Relaxed structures: SrFI on Bi2Te2Se

In the stack, the two sheets are strained by up to about 3% to share a cell.

The stack (Bi24F22I22Se12Sr22Te24), relaxed in r2SCAN+rVV10:
126
Lattice="13.0915 0 0 -4.1381 14.7523 0 0 0 31.0782" pbc="T T F"
Te 0.012 0.02 7.01
Te 4.376 0.02 7.01
Te 8.741 0.021 7.01
Te 2.251 3.708 7.011
Te 6.615 3.708 7.01
Te 10.979 3.709 7.01
Te 0.125 7.397 7.01
Te 4.488 7.396 7.011
Te 8.852 7.396 7.01
Te -2.001 11.085 7.01
Te 2.363 11.086 7.01
Te 6.726 11.084 7.011
Bi 2.199 1.229 8.762
Bi 6.562 1.229 8.762
Bi 10.926 1.228 8.761
Bi 0.073 4.916 8.762
Bi 4.437 4.917 8.763
Bi 8.8 4.917 8.763
Bi -2.051 8.604 8.763
Bi 2.312 8.603 8.763
Bi 6.677 8.605 8.762
Bi 0.187 12.292 8.762
Bi 4.55 12.291 8.762
Bi 8.916 12.293 8.762
Se 0.04 2.459 10.621
Se 4.406 2.455 10.621
Se 8.764 2.459 10.623
Se 6.642 6.145 10.622
Se 2.28 6.151 10.621
Se 11.004 6.152 10.62
Se 0.147 9.837 10.624
Se 4.513 9.839 10.623
Se 8.879 9.833 10.625
Se -1.98 13.519 10.625
Se 2.384 13.523 10.623
Se 6.753 13.523 10.625
Bi 0.004 0 12.482
Bi 4.368 0.002 12.484
Bi 8.726 0 12.476
Bi 2.241 3.688 12.479
Bi 6.604 3.69 12.481
Bi 10.963 3.688 12.471
Bi 0.113 7.379 12.479
Bi 4.478 7.377 12.486
Bi 8.843 7.379 12.487
Bi -2.008 11.068 12.49
Bi 2.353 11.067 12.484
Bi 6.718 11.066 12.49
Te 2.186 1.218 14.241
Te 6.544 1.203 14.234
Te 10.908 1.214 14.218
Te 0.071 4.897 14.216
Te 4.431 4.903 14.239
Te 8.792 4.887 14.233
Te -2.058 8.578 14.246
Te 2.31 8.582 14.236
Te 6.67 8.587 14.249
Te 0.17 12.27 14.248
Te 4.536 12.276 14.239
Te 8.901 12.278 14.251
I 11.436 0.834 18.094
I 7.491 2.19 18.07
I 3.53 3.515 18.063
I -0.42 4.863 18.097
I 8.732 6.217 18.073
I 4.781 7.543 18.054
I 0.831 8.889 18.066
I 9.984 10.231 18.061
I 6.045 11.565 18.063
I 2.098 12.913 18.055
I -1.853 14.244 18.061
Sr 4.882 0.84 19.723
Sr 0.937 2.18 19.729
Sr 10.079 3.523 19.731
Sr 6.133 4.865 19.725
Sr 2.188 6.206 19.727
Sr -1.761 7.549 19.727
Sr 7.386 8.888 19.723
Sr 3.44 10.228 19.722
Sr -0.508 11.57 19.723
Sr 8.639 12.908 19.725
Sr 4.691 14.25 19.726
F 0.312 0.167 21.077
F 6.856 0.169 21.079
F 2.91 1.511 21.083
F 9.454 1.512 21.078
F 5.509 2.852 21.076
F 12.054 2.851 21.086
F 1.563 4.193 21.078
F 8.106 4.195 21.084
F 4.161 5.535 21.082
F 10.705 5.536 21.079
F 0.216 6.876 21.085
F 6.76 6.875 21.077
F 2.813 8.218 21.076
F 9.358 8.219 21.085
F -1.134 9.558 21.077
F 5.412 9.557 21.082
F 1.467 10.901 21.081
F 8.012 10.9 21.077
F -2.479 12.239 21.084
F 4.065 12.239 21.074
F 0.12 13.582 21.075
F 6.664 13.58 21.083
Sr 11.429 0.84 22.432
Sr 7.481 2.181 22.433
Sr 3.535 3.522 22.434
Sr -0.412 4.864 22.432
Sr 8.733 6.206 22.433
Sr 4.787 7.546 22.434
Sr 0.839 8.888 22.433
Sr 9.985 10.228 22.433
Sr 6.039 11.569 22.433
Sr 2.092 12.91 22.433
Sr -1.855 14.251 22.433
I 4.882 0.84 24.087
I 0.936 2.181 24.088
I 10.081 3.522 24.088
I 6.134 4.864 24.088
I 2.187 6.205 24.088
I -1.759 7.546 24.088
I 7.386 8.887 24.088
I 3.439 10.228 24.087
I -0.507 11.57 24.088
I 8.638 12.911 24.089
I 4.69 14.251 24.088
